Relaxed structures: Fm-3m Ca(100) on I4/mmm Ba2SnO4(001)

9 cells of Ca(100) on 8 of Ba2SnO4(001), with [01-1] along [1-10]; the film is strained by −0.5% and −0.5% in the plane and +0.6% along its normal. The learned potential PET-MAD placed the film on the substrate, for up to three pairs of terminations. DFT then relaxed up to 6 Å on each side of the interface, with the rest of the substrate held and the rest of the film rigid, and the same atoms of each slab alone.

The interface (Ba48Ca45O96Sn24), relaxed in r2SCAN+rVV10:
213
Lattice="8.2876 8.2876 0 -8.2876 8.2876 0 0 0 44.8" pbc="T T F"
O -0.004 0.003 6.77
O -4.148 4.147 6.77
O -0.004 4.147 6.77
O 4.139 4.147 6.77
O -4.148 8.291 6.77
O -0.004 8.291 6.77
O 4.139 8.291 6.77
O -0.004 12.435 6.77
Ba -2.071 2.072 6.868
Ba 2.072 2.072 6.868
Ba -6.215 6.216 6.868
Ba -2.071 6.216 6.868
Ba 2.072 6.216 6.868
Ba 6.216 6.216 6.868
Ba -2.071 10.36 6.868
Ba 2.072 10.36 6.868
O -0.002 2.074 8.812
O -2.075 4.144 8.812
Sn -0.004 4.145 8.809
O 2.069 4.144 8.812
Sn 4.14 4.145 8.809
O -4.146 6.217 8.812
O -0.002 6.217 8.812
O 4.142 6.217 8.812
O -6.219 8.288 8.812
Sn -4.147 8.289 8.809
O -2.075 8.288 8.812
Sn -0.004 8.289 8.809
O 2.069 8.288 8.812
Sn 4.14 8.289 8.809
O 6.213 8.288 8.812
Sn 8.284 8.289 8.809
O -4.146 10.361 8.812
O -0.002 10.361 8.812
O 4.142 10.361 8.812
O -2.075 12.432 8.812
Sn -0.004 12.432 8.809
O 2.069 12.432 8.812
Sn 4.14 12.433 8.809
O -0.002 14.505 8.812
Ba 2.067 2.071 10.754
Ba -2.076 6.215 10.754
Ba 2.067 6.215 10.754
Ba 6.211 6.215 10.754
Ba -2.076 10.359 10.754
Ba 2.068 10.359 10.754
Ba 6.211 10.359 10.754
Ba 2.067 14.503 10.754
O -0.001 0.005 10.878
O -4.145 4.149 10.878
O -0.001 4.149 10.878
O 4.143 4.149 10.878
O -4.145 8.293 10.878
O -0.001 8.293 10.878
O 4.143 8.293 10.878
O -0.001 12.436 10.878
O -2.072 2.072 13.375
O 2.072 2.072 13.375
O -6.216 6.216 13.375
O -2.072 6.216 13.375
O 2.072 6.216 13.375
O 6.216 6.216 13.375
O -2.072 10.36 13.375
O 2.072 10.36 13.375
Ba 0 0 13.499
Ba -4.144 4.144 13.499
Ba 0 4.144 13.499
Ba 4.144 4.144 13.499
Ba -4.144 8.288 13.499
Ba 0 8.288 13.499
Ba 4.144 8.288 13.499
Ba 0 12.431 13.499
Sn -2.072 2.072 15.446
O 0 2.072 15.446
Sn 2.072 2.072 15.446
O -2.072 4.144 15.446
O 2.072 4.144 15.446
Sn -6.216 6.216 15.446
O -4.144 6.216 15.446
Sn -2.072 6.216 15.446
O 0 6.216 15.446
Sn 2.072 6.216 15.446
O 4.144 6.216 15.446
Sn 6.216 6.216 15.446
O -6.216 8.288 15.446
O -2.072 8.288 15.446
O 2.072 8.288 15.446
O 6.216 8.288 15.446
O -4.144 10.36 15.446
Sn -2.072 10.36 15.446
O 0 10.36 15.446
Sn 2.072 10.36 15.446
O 4.144 10.36 15.446
O -2.072 12.431 15.446
O 2.072 12.431 15.446
O 0 14.503 15.446
Ba 0 0 17.392
Ba -4.144 4.144 17.392
Ba 0 4.144 17.392
Ba 4.144 4.144 17.392
Ba -4.144 8.288 17.392
Ba 0 8.288 17.392
Ba 4.144 8.288 17.392
Ba 0 12.431 17.392
O -2.072 2.072 17.517
O 2.072 2.072 17.517
O -6.216 6.216 17.517
O -2.072 6.216 17.517
O 2.072 6.216 17.517
O 6.216 6.216 17.517
O -2.072 10.36 17.517
O 2.072 10.36 17.517
O -4.139 4.141 19.941
O 4.121 8.203 20.034
O -4.166 8.368 20.034
O -0.068 12.429 20.018
Ba -2.039 2.044 20.121
O 0.099 4.142 20.052
O 4.12 4.141 20.106
Ba -6.242 6.243 20.115
Ba -2.039 6.24 20.121
Ba 6.2 6.202 20.148
O -8.275 8.296 20.056
O 0.013 8.275 20.057
Ba 2.045 10.328 20.115
Ba -2.087 10.368 20.148
Ba 2.078 2.079 20.17
Ba 2.078 6.204 20.17
Sn -4.14 4.141 21.964
O -2.048 4.141 21.974
O -4.143 6.23 21.972
O 4.145 10.34 21.973
O 2.056 12.429 21.982
Sn 0.01 4.141 22.12
Sn -4.15 8.284 22.1
O -2.079 8.29 22.093
Sn -0.003 8.291 22.132
Sn 4.137 8.285 22.101
O 6.208 8.279 22.093
O -0.002 10.364 22.103
Sn 0.001 12.429 22.084
O -0.002 14.493 22.102
Sn -0.003 16.566 22.131
O 0.003 2.065 22.152
Sn 4.137 4.141 22.179
O 0.003 6.217 22.153
O 4.131 6.217 22.201
O -6.219 8.28 22.161
O 2.068 8.289 22.162
O -4.156 10.352 22.2
O -2.069 12.429 22.151
O 2.072 4.141 22.253
Ba -2.135 2.148 23.962
O -4.138 4.141 23.963
Ba -6.131 6.138 23.962
Ba -2.134 6.133 23.962
Ba 6.197 6.219 24.009
Ba -2.09 10.349 24.009
Ba 2.157 10.431 23.964
Ba 2.05 2.055 24.135
Ba 2.05 6.226 24.136
O -0.149 4.14 24.217
O -4.113 8.139 24.202
O -0.061 8.349 24.207
O 4.175 8.429 24.202
O 0.115 12.429 24.195
O -0.061 16.508 24.206
O -4.046 12.428 24.269
Ca -0.202 8.547 26.45
Ca -0.203 16.307 26.446
Ca -0.409 4.138 26.513
Ca -4.097 7.886 26.482
Ca 4.191 8.677 26.483
Ca 0.332 12.427 26.451
Ca -3.777 12.426 26.588
Ca 2.003 6.294 28.05
Ca -6.287 10.267 28.048
Ca 4.115 12.422 28.673
Ca -1.233 1.753 29.56
Ca -1.23 6.518 29.562
Ca 5.055 6.822 29.634
Ca -6.493 6.962 29.593
Ca 1.806 9.594 29.597
Ca -3.236 9.738 29.637
Ca -0.779 12.418 29.817
Ca 1.957 4.134 30.403
Ca -0.848 4.133 32.484
Ca -3.61 6.896 32.484
Ca 1.915 6.896 32.484
Ca -6.373 9.659 32.484
Ca -0.848 9.659 32.484
Ca 4.678 9.659 32.484
Ca -3.61 12.421 32.484
Ca 1.915 12.421 32.484
Ca -0.848 15.184 32.484
Ca -0.846 1.369 35.264
Ca -3.609 4.131 35.264
Ca 1.916 4.131 35.264
Ca -6.372 6.894 35.264
Ca -0.846 6.894 35.264
Ca 4.679 6.894 35.264
Ca -3.609 9.657 35.264
Ca 1.916 9.657 35.264
Ca -0.846 12.419 35.264
Ca -0.842 4.131 37.968
Ca -3.605 6.893 37.968
Ca 1.92 6.893 37.968
Ca -6.367 9.656 37.968
Ca -0.842 9.656 37.968
Ca 4.683 9.656 37.968
Ca -3.605 12.418 37.968
Ca 1.92 12.418 37.968
Ca -0.842 15.181 37.968

The strained slab of Fm-3m Ca(100) alone (Ca45), relaxed in r2SCAN+rVV10:
45
Lattice="8.2876 8.2876 0 -8.2876 8.2876 0 0 0 24" pbc="T T F"
Ca -0.891 4.119 6.517
Ca -3.654 6.882 6.517
Ca 1.871 6.882 6.517
Ca -6.416 9.644 6.517
Ca -0.891 9.644 6.517
Ca 4.634 9.644 6.517
Ca -3.654 12.407 6.517
Ca 1.871 12.407 6.517
Ca -0.891 15.169 6.517
Ca -0.895 1.357 9.221
Ca -3.658 4.12 9.221
Ca 1.867 4.12 9.221
Ca -6.421 6.882 9.221
Ca -0.895 6.882 9.221
Ca 4.63 6.882 9.221
Ca -3.658 9.645 9.221
Ca 1.867 9.645 9.221
Ca -0.895 12.407 9.221
Ca -0.897 4.122 12
Ca -3.659 6.885 12
Ca 1.866 6.885 12
Ca -6.422 9.647 12
Ca -0.897 9.647 12
Ca 4.628 9.647 12
Ca -3.659 12.41 12
Ca 1.866 12.41 12
Ca -0.897 15.172 12
Ca -0.896 1.358 14.779
Ca -3.658 4.12 14.779
Ca 1.867 4.12 14.779
Ca -6.421 6.883 14.779
Ca -0.896 6.883 14.779
Ca 4.63 6.883 14.779
Ca -3.658 9.645 14.779
Ca 1.867 9.645 14.779
Ca -0.896 12.408 14.779
Ca -0.891 4.119 17.483
Ca -3.654 6.882 17.483
Ca 1.871 6.882 17.483
Ca -6.417 9.644 17.483
Ca -0.891 9.644 17.483
Ca 4.634 9.644 17.483
Ca -3.654 12.407 17.483
Ca 1.871 12.407 17.483
Ca -0.891 15.169 17.483
